Relaxed structures: P63/mmc Nb2GaC(0001) on P4/mmm MnIr(101)

3 cells of Nb2GaC(0001) on 1 of MnIr(101), with [01-10] along [1-1-1]; the film is strained by +0.8% and −3.7% in the plane and +1.3% along its normal. The learned potential PET-MAD placed the film on the substrate, for up to three pairs of terminations. DFT then relaxed up to 6 Å on each side of the interface, with the rest of the substrate held and the rest of the film rigid, and the same atoms of each slab alone.

The interface (6 C, 6 Ga, 12 Ir, 12 Mn and 12 Nb atoms), relaxed in r2SCAN+rVV10:
48
Lattice="5.2759 0 0 2.454 4.6704 0 0 0 38.4" pbc="T T F"
Mn 0.675 0.408 6.831
Ir 3.313 0.408 6.831
Ir 1.902 2.743 6.831
Mn 4.54 2.743 6.831
Mn 2.086 1.26 9.005
Ir 4.724 1.26 9.005
Ir 3.313 3.596 9.005
Mn 5.951 3.596 9.005
Mn 3.497 2.113 11.18
Ir 6.135 2.113 11.18
Ir 4.724 4.448 11.18
Mn 7.362 4.448 11.18
Mn 1.062 0.641 13.343
Ir 3.701 0.637 13.345
Ir 2.285 2.976 13.348
Mn 4.923 2.977 13.35
Mn 2.468 1.476 15.528
Ir 5.109 1.494 15.512
Ir 3.691 3.838 15.52
Mn 6.311 3.802 15.557
Mn 3.872 2.368 17.607
Mn 7.622 4.647 17.638
Ir 1.225 2.244 17.835
Ir 5.036 4.668 17.831
Nb 5.946 3.366 20.046
Nb 0.867 0.252 20.112
Nb 3.332 1.743 20.128
C 5.134 1.785 21.321
C 2.446 3.346 21.323
C 2.56 0.232 21.4
Nb 4.332 0.22 22.6
Nb 1.61 1.803 22.612
Nb 4.201 3.333 22.601
Ga 0.825 0.194 24.797
Ga 3.402 1.751 24.797
Ga 5.978 3.308 24.797
Nb 4.329 0.214 26.981
Nb 1.63 1.771 26.981
Nb 4.206 3.327 26.981
C 2.562 0.223 28.233
C 5.139 1.78 28.233
C 2.439 3.336 28.233
Nb 0.8 0.232 29.475
Nb 3.377 1.789 29.475
Nb 5.953 3.346 29.475
Ga 4.319 0.245 31.608
Ga 1.62 1.802 31.608
Ga 4.197 3.359 31.608

The strained slab of P63/mmc Nb2GaC(0001) alone (6 C, 6 Ga and 12 Nb atoms), relaxed in r2SCAN+rVV10:
24
Lattice="5.2759 0 0 2.454 4.6704 0 0 0 25.6" pbc="T T F"
Nb 0.64 0.389 7.054
Nb 3.216 1.945 7.054
Nb 5.793 3.502 7.054
C 2.407 0.374 8.235
C 4.984 1.931 8.235
C 2.284 3.488 8.235
Nb 4.172 0.364 9.502
Nb 1.472 1.921 9.502
Nb 4.049 3.478 9.502
Ga 0.674 0.333 11.703
Ga 3.251 1.89 11.703
Ga 5.827 3.447 11.703
Nb 4.178 0.352 13.887
Nb 1.478 1.909 13.887
Nb 4.055 3.466 13.887
C 2.411 0.362 15.139
C 4.988 1.918 15.139
C 2.288 3.475 15.139
Nb 0.649 0.371 16.381
Nb 3.226 1.928 16.381
Nb 5.802 3.485 16.381
Ga 4.168 0.384 18.513
Ga 1.469 1.94 18.513
Ga 4.046 3.497 18.513
